Relaxed structures: P63/mcm Zr5Al3C(0001) on F-43m GaAs(111)B

1 cell of Zr5Al3C(0001) on 4 of GaAs(111)B, with [2-1-10] along [10-1]; the film is strained by −3.7% and −3.7% in the plane and +4.6% along its normal. The learned potential PET-MAD placed the film on the substrate, for up to three pairs of terminations. DFT then relaxed up to 6 Å on each side of the interface, with the rest of the substrate held and the rest of the film rigid, and the same atoms of each slab alone.

The interface (15 Al, 28 As, 5 C, 28 Ga and 25 Zr atoms), relaxed in r2SCAN+rVV10:
101
Lattice="7.9899 0 0 -3.9949 6.9194 0 0 0 50.4" pbc="T T F"
As -2.003 5.761 6.786
Ga -2.003 3.704 8.344
Ga -3.782 6.794 8.352
Ga -0.223 6.79 8.354
As 5.984 1.148 8.873
Ga 1.994 3.463 9.227
As 1.994 1.129 9.492
As -0.03 4.619 9.492
As 4.017 4.624 9.495
Ga 5.992 1.155 11.59
Ga 1.997 1.166 11.913
Ga 0.011 4.606 11.913
Ga 3.985 4.607 11.917
As 0 2.307 12.648
As 3.995 2.307 12.648
As -1.998 5.766 12.648
As 1.998 5.766 12.648
Ga 0 2.307 15.094
Ga 3.995 2.307 15.094
Ga -1.998 5.766 15.094
Ga 1.998 5.766 15.094
As 0 0 15.91
As 3.995 0 15.91
As -1.997 3.46 15.91
As 1.997 3.46 15.91
Ga 0 0 18.356
Ga 3.995 0 18.356
Ga -1.997 3.46 18.356
Ga 1.997 3.46 18.356
As 1.998 1.153 19.172
As 5.992 1.153 19.172
As 0 4.613 19.172
As 3.995 4.613 19.172
Ga 1.998 1.153 21.618
Ga 5.992 1.153 21.618
Ga 0 4.613 21.618
Ga 3.995 4.613 21.618
As 0 2.307 22.433
As 3.995 2.307 22.433
As -1.998 5.766 22.433
As 1.998 5.766 22.433
Ga -0.046 2.301 24.865
Ga 4.099 2.384 24.932
Ga 1.923 5.712 24.864
Ga -1.994 5.763 24.869
As 3.916 6.867 25.624
As 3.981 0.059 25.662
As 1.995 3.387 25.654
As -1.88 3.547 25.903
Ga 1.548 3.203 28.029
Ga 3.691 6.633 28.032
Ga -0.273 6.658 28.047
Ga -0.842 4.134 28.245
As 1.68 0.863 28.873
As 3.468 4.389 29.111
As 5.735 0.676 29.288
Zr 5.537 3.129 30.247
Zr 0.955 5.091 30.152
C 1.421 0.657 30.739
Al 3.494 4.744 31.677
Al 4.427 0.666 31.797
Zr 7.357 0.701 31.988
Zr 2.036 2.248 32.121
Zr -1.934 5.996 32.112
Al -0.463 3.529 32.22
Zr 5.005 2.925 33.23
Zr 1.302 5.378 33.249
C 1.14 0.672 33.46
Al -1.204 4.757 34.729
Al 5.895 0.703 34.844
Zr 2.959 0.677 34.911
Zr 0.233 2.249 34.918
Al 2.752 3.492 34.875
Zr 4.23 6.034 34.908
C 1.145 0.686 36.32
Zr 5.139 2.994 36.323
Zr 1.144 5.298 36.315
Al 4.388 0.677 37.786
Zr 7.329 0.692 37.791
Zr 2.053 2.244 37.792
Al -0.47 3.497 37.789
Al 3.511 4.801 37.788
Zr -1.953 6.042 37.787
C 1.147 0.686 39.25
Zr 5.143 2.993 39.287
Zr 1.143 5.3 39.294
Zr 2.962 0.685 40.668
Zr 0.24 2.258 40.666
Zr 4.234 6.034 40.666
Al 5.865 0.688 40.839
Al 2.783 3.518 40.836
Al -1.216 4.77 40.839
C 1.145 0.687 42.173
Zr 5.141 2.993 42.378
Zr 1.146 5.297 42.373
Zr 7.307 0.691 43.43
Zr 2.061 2.273 43.431
Zr -1.934 6.028 43.429
Al 4.365 0.685 43.668
Al -0.464 3.476 43.672
Al 3.532 4.821 43.662

The strained slab of P63/mcm Zr5Al3C(0001) alone (15 Al, 5 C and 25 Zr atoms), relaxed in r2SCAN+rVV10:
45
Lattice="7.9899 0 0 -3.9949 6.9194 0 0 0 26.88" pbc="T T F"
Zr 6.181 0.241 6.832
Zr -1.778 5.465 6.838
C 2.299 2.841 7.204
Al 5.492 2.862 7.62
Zr 0.428 2.845 8.339
Zr 3.116 1.272 8.391
Zr 3.094 4.427 8.385
Al 0.525 0.004 8.531
Al 0.531 5.694 8.527
Zr 6.12 0.891 9.615
Zr -1.865 4.834 9.629
C 2.154 2.849 9.832
Al 3.768 5.725 11.074
Al -0.226 6.901 11.086
Zr 1.251 4.423 11.249
Zr 1.254 1.28 11.259
Zr 3.946 2.854 11.275
Al -1.038 2.851 11.404
Zr 6.131 0.546 12.663
C 2.137 2.853 12.668
Zr -1.859 5.162 12.671
Al 0.508 0.048 14.136
Zr 3.034 1.289 14.135
Al 5.38 2.844 14.134
Zr 0.331 2.859 14.138
Zr 3.045 4.412 14.14
Al 0.522 5.664 14.136
Zr 6.13 0.547 15.641
C 2.139 2.853 15.598
Zr -1.855 5.16 15.634
Zr 1.231 1.282 17.014
Zr 3.954 2.852 17.016
Zr 1.232 4.425 17.014
Al 3.771 0.018 17.187
Al -1.133 2.855 17.187
Al 3.775 5.685 17.184
C 2.137 2.854 18.521
Zr 6.133 0.545 18.721
Zr -1.857 5.16 18.726
Zr 3.053 1.276 19.777
Zr 0.309 2.858 19.778
Zr 3.053 4.44 19.778
Al 0.529 0.069 20.009
Al 5.357 2.852 20.015
Al 0.528 5.643 20.02

The interface (15 Al, 28 As, 5 C, 28 Ga and 25 Zr atoms), relaxed in r2SCAN+rVV10:
101
Lattice="7.9899 0 0 -3.9949 6.9194 0 0 0 50.4" pbc="T T F"
Ga 3.992 2.481 7.59
Ga -2.154 5.673 7.591
Ga 2.153 5.671 7.586
As -0.003 0.291 7.674
As -1.746 3.308 7.673
As 1.741 3.31 7.671
As 0 6.915 7.734
Ga 0.002 0.004 10.155
Ga -1.991 3.454 10.155
Ga 1.993 3.455 10.153
Ga 0.003 6.918 10.23
As 1.993 1.155 11.02
As 6.001 1.155 11.021
As 0.002 4.604 11.02
As 3.996 4.611 11.01
Ga 1.998 1.153 13.457
Ga 5.992 1.153 13.457
Ga 0 4.613 13.457
Ga 3.995 4.613 13.457
As 0 2.307 14.272
As 3.995 2.307 14.272
As -1.998 5.766 14.272
As 1.998 5.766 14.272
Ga 0 2.307 16.718
Ga 3.995 2.307 16.718
Ga -1.998 5.766 16.718
Ga 1.998 5.766 16.718
As 0 0 17.534
As 3.995 0 17.534
As -1.997 3.46 17.534
As 1.997 3.46 17.534
Ga 0 0 19.98
Ga 3.995 0 19.98
Ga -1.997 3.46 19.98
Ga 1.997 3.46 19.98
As 1.998 1.153 20.796
As 5.992 1.153 20.796
As 0 4.613 20.796
As 3.995 4.613 20.796
Ga 1.998 1.153 23.242
Ga 5.992 1.153 23.242
Ga 0 4.613 23.242
Ga 3.995 4.613 23.242
As -0.026 2.287 24.048
As 2.002 5.804 23.975
As 4.002 2.309 24.089
As -1.986 5.755 24.089
Ga 2.035 5.859 26.377
Ga -0.072 2.209 26.503
Ga -1.93 5.661 26.526
Ga 3.939 2.371 26.565
As 1.874 3.546 27.006
As 4.037 0.089 27.47
As -3.905 6.844 27.495
As 5.972 3.272 27.646
Ga 1.21 4.275 29.199
Zr 6.075 0.082 29.358
Zr -1.456 5.388 29.362
C 2.138 2.753 30.117
Al 5.533 2.803 30.381
Zr 3.136 1.268 31.256
Al -3.426 6.857 31.26
Zr 0.36 2.754 31.384
Zr 3.146 4.321 31.351
Al 0.581 5.644 31.45
Zr 6.17 0.802 32.403
Zr -1.91 4.809 32.377
C 2.222 2.765 32.763
Al 3.79 5.665 33.942
Al -0.201 6.85 33.912
Zr 1.256 1.219 34.135
Zr 1.262 4.373 34.12
Al -1.045 2.81 34.201
Zr 3.971 2.797 34.186
Zr 6.138 0.495 35.538
C 2.144 2.803 35.543
Zr -1.852 5.111 35.546
Zr 3.041 1.238 37.01
Zr 0.338 2.808 37.013
Al 5.387 2.794 37.009
Zr 3.053 4.361 37.015
Al 0.529 5.613 37.011
Al -3.48 6.917 37.011
Zr 6.137 0.496 38.516
C 2.146 2.802 38.473
Zr -1.848 5.109 38.509
Zr 1.238 1.231 39.889
Zr 3.961 2.801 39.891
Zr 1.239 4.374 39.889
Al -1.126 2.804 40.062
Al 3.782 5.634 40.059
Al -0.217 6.886 40.062
C 2.144 2.803 41.396
Zr 6.14 0.494 41.596
Zr -1.85 5.109 41.601
Zr 3.06 1.225 42.652
Zr 0.316 2.807 42.653
Zr 3.06 4.389 42.653
Al 0.536 0.018 42.884
Al 5.364 2.801 42.89
Al 0.535 5.592 42.895

The interface (15 Al, 28 As, 5 C, 28 Ga and 25 Zr atoms), relaxed in r2SCAN+rVV10:
101
Lattice="7.9899 0 0 -3.9949 6.9194 0 0 0 50.4" pbc="T T F"
As -2.003 5.761 6.853
Ga -2.003 3.704 8.411
Ga -3.782 6.794 8.419
Ga -0.223 6.79 8.421
As 5.984 1.148 8.94
Ga 1.994 3.463 9.294
As 1.994 1.129 9.559
As -0.03 4.619 9.559
As 4.017 4.624 9.562
Ga 5.992 1.155 11.657
Ga 1.997 1.166 11.98
Ga 0.011 4.606 11.98
Ga 3.985 4.607 11.984
As 0 2.307 12.715
As 3.995 2.307 12.715
As -1.998 5.766 12.715
As 1.998 5.766 12.715
Ga 0 2.307 15.161
Ga 3.995 2.307 15.161
Ga -1.998 5.766 15.161
Ga 1.998 5.766 15.161
As 0 0 15.977
As 3.995 0 15.977
As -1.997 3.46 15.977
As 1.997 3.46 15.977
Ga 0 0 18.423
Ga 3.995 0 18.423
Ga -1.997 3.46 18.423
Ga 1.997 3.46 18.423
As 1.998 1.153 19.239
As 5.992 1.153 19.239
As 0 4.613 19.239
As 3.995 4.613 19.239
Ga 1.998 1.153 21.685
Ga 5.992 1.153 21.685
Ga 0 4.613 21.685
Ga 3.995 4.613 21.685
As 0 2.307 22.5
As 3.995 2.307 22.5
As -1.998 5.766 22.5
As 1.998 5.766 22.5
Ga -0.04 2.324 24.9
Ga -1.936 5.746 24.95
Ga 1.969 5.745 24.919
Ga 3.986 2.326 25.044
As -3.986 6.918 25.615
As -1.97 3.471 25.816
As 1.897 3.459 25.822
As 0.043 6.905 25.849
Ga 7.908 0.133 27.998
Ga 1.285 3.775 28.201
Ga 0.477 6.378 28.244
Ga -1.689 3.785 28.291
As 3.798 4.558 28.527
As 5.287 1.661 29.199
As 2.221 0.083 29.305
Al 0.121 1.862 29.897
Zr -0.066 4.689 30.515
Zr 2.658 6.273 30.523
Zr 2.799 2.984 30.59
Al 5.074 4.694 30.727
Al 4.114 0.47 31.05
Zr 6.017 2.285 31.782
C 1.837 4.59 31.811
Zr 1.531 0.236 31.872
Al -1.44 4.721 33.19
Al 3.477 1.843 33.271
Zr 0.907 3.096 33.407
Zr 3.649 4.671 33.363
Zr 0.926 6.205 33.423
Al 7.38 0.556 33.572
Zr 1.891 0.045 34.791
Zr 5.767 2.448 34.775
C 1.835 4.655 34.813
Al 4.21 0.572 36.28
Al 0.201 1.876 36.279
Zr 2.727 3.117 36.278
Zr 0.024 4.686 36.282
Al 5.073 4.672 36.277
Zr 2.739 6.239 36.283
Zr 1.83 0.068 37.743
C 1.83 4.68 37.749
Zr 5.824 2.375 37.751
Al 7.429 0.566 39.166
Al 3.462 1.849 39.242
Zr 0.923 3.094 39.184
Al -1.395 4.694 39.156
Zr 3.662 4.675 39.183
Zr 0.923 6.255 39.18
Zr 1.756 0.022 40.701
Zr 5.889 2.437 40.703
C 1.842 4.663 40.657
Al 4.205 0.569 41.903
Zr 2.801 3.003 41.954
Zr -0.063 4.692 41.964
Zr 2.777 6.333 41.953
Al 0.204 1.865 42.224
Al 5.083 4.684 42.267
C 1.855 4.66 42.834
Zr 1.968 0.136 43.541
Zr 5.714 2.272 43.539

The strained slab of P63/mcm Zr5Al3C(0001) alone (15 Al, 5 C and 25 Zr atoms), relaxed in r2SCAN+rVV10:
45
Lattice="7.9899 0 0 -3.9949 6.9194 0 0 0 26.88" pbc="T T F"
Al 0.224 1.925 6.644
Al 5.05 4.654 6.952
Al 4.144 0.597 7.054
Zr 2.723 3.123 7.141
Zr -0.024 4.709 7.157
Zr 2.735 6.313 7.169
Zr 1.675 0.12 8.227
Zr 5.954 2.357 8.232
C 1.803 4.687 8.354
Al 3.452 1.873 9.653
Al -1.444 4.708 9.738
Al 7.42 0.564 9.883
Zr 0.891 3.099 9.892
Zr 3.638 4.691 9.897
Zr 0.898 6.277 9.909
Zr 5.748 2.397 11.244
Zr 1.872 0.094 11.252
C 1.809 4.686 11.28
Zr 2.708 3.126 12.749
Al 5.054 4.682 12.748
Al 4.191 0.581 12.751
Al 0.182 1.885 12.75
Zr 0.005 4.696 12.752
Zr 2.72 6.249 12.754
Zr 1.811 0.078 14.214
Zr 5.805 2.385 14.222
C 1.811 4.69 14.22
Al 7.41 0.575 15.637
Al -1.414 4.703 15.627
Al 3.443 1.859 15.713
Zr 0.904 3.104 15.655
Zr 3.643 4.684 15.654
Zr 0.904 6.264 15.651
C 1.823 4.673 17.128
Zr 1.737 0.032 17.172
Zr 5.87 2.447 17.174
Al 4.186 0.578 18.373
Zr 2.782 3.012 18.425
Zr -0.082 4.702 18.435
Zr 2.758 6.343 18.424
Al 0.185 1.875 18.695
Al 5.064 4.694 18.738
C 1.836 4.67 19.305
Zr 1.949 0.146 20.012
Zr 5.695 2.282 20.01
